Computed properties of Mg2CdBiCl3 (P4/mmm)

Mg2CdBiCl3 was derived from Mg2CdAsBr3 (P4/mmm; itself a randomly generated crystal) by replacing Br by Cl, then replacing As by Bi.

How was it computed?
PBE: plane-wave DFT (VASP), gave the structure
PET-OMAD-S: machine-learned potential, relaxed for itself

Computing times, on virtual CPUs of a shared server
Method | k-points | One run
PBE (VASP) | 7×7×7 | 2.3 min on 1 CPU
PET-OMAD-S | n/a | under 1 s on 1 CPU
One run is the wall time to compute the 7-atom cell from scratch, at fixed geometry with those k-points, plus any analysis of its bands, orbitals and charges, which differs between methods.

A machine-learned potential finds that this structure, once disturbed, distorts and gains at least 76 meV per atom. The density of states is a broadened average over interpolated bands, and can be 20% or more from the value at the Fermi level itself. The orbitals' densities at the program's own Fermi level add up to more than the PBE density of states. Two such values in three are over 10% too low, and some by half.

What does the calculation predict?
Property | PBE | PET-OMAD-S
Formation energy (eV/atom) | −0.930 | −0.937
Volume per atom (Å³) | 26.29 | 25.17
Bulk modulus (GPa) | 40 | 41
Density of states at E_F (states/eV per atom) | 0.02 | n/a
Shear modulus (GPa) | 21 | 23

It has no band gap in PBE, and the states at the Fermi level are mainly Cl p, Cd s and Bi p.

What is known of its stability?
At 0 K, PET-OMAD-S finds it unstable, with imaginary vibration at the zone centre (down to 140i cm⁻¹).

Where are the atoms?
Tetragonal, P4/mmm (No. 123), with a = 5.736 Å, c = 5.592 Å
Mg 2f (0, 1/2, 0)
Bi 1c (1/2, 1/2, 0)
Cl 1a (0, 0, 0), 2e (0, 1/2, 1/2)
Cd 1d (1/2, 1/2, 1/2)